Relaxed crystal structures

MoS2 (R3m), relaxed in r2SCAN+D4:
{"group": "R3m", "cell": {"a": 3.176, "c": 18.671}, "sites": [["Mo", "3a", 0, 0, 0], ["S", "3a", 0, 0, 0.2502], ["S", "3a", 0, 0, 0.4165]]}

WMo2Se6 (Cm), relaxed in r2SCAN+D4:
{"group": "Cm", "cell": {"a": 5.755, "b": 9.968, "c": 6.845, "beta": 106.27}, "sites": [["W", "2a", 0, 0, 0], ["Mo", "4b", 0, 0.3333, 0.0001], ["Se", "2a", 0.4166, 0, 0.2516], ["Se", "2a", 0.249, 0, 0.7487], ["Se", "4b", 0.9175, 0.1664, 0.2516], ["Se", "4b", 0.7499, 0.1664, 0.7487]]}

MoIrAl (F-43m), relaxed in r2SCAN+D4:
{"group": "F-43m", "cell": {"a": 5.887}, "sites": [["Mo", "4a", 0, 0, 0], ["Al", "4b", 0.5, 0.5, 0.5], ["Ir", "4c", 0.25, 0.25, 0.25]]}

Mo2S3 (P21/m), relaxed in r2SCAN+D4:
{"group": "P2_1/m", "cell": {"a": 6.105, "b": 3.196, "c": 8.65, "beta": 102.53}, "sites": [["Mo", "2e", 0.314, 0.25, 0.0113], ["Mo", "2e", 0.1076, 0.25, 0.6236], ["S", "2e", 0.5046, 0.25, 0.8034], ["S", "2e", 0.9717, 0.25, 0.158], ["S", "2e", 0.7253, 0.25, 0.515]]}

WMo2Te6 (Cm), relaxed in r2SCAN+D4:
{"group": "Cm", "cell": {"a": 6.15, "b": 10.651, "c": 7.45, "beta": 105.96}, "sites": [["W", "2a", 0, 0, 0], ["Mo", "4b", 0.0001, 0.3333, 0.0001], ["Te", "2a", 0.4168, 0, 0.2502], ["Te", "2a", 0.2503, 0, 0.7501], ["Te", "4b", 0.9165, 0.1668, 0.2502], ["Te", "4b", 0.7501, 0.1668, 0.7502]]}
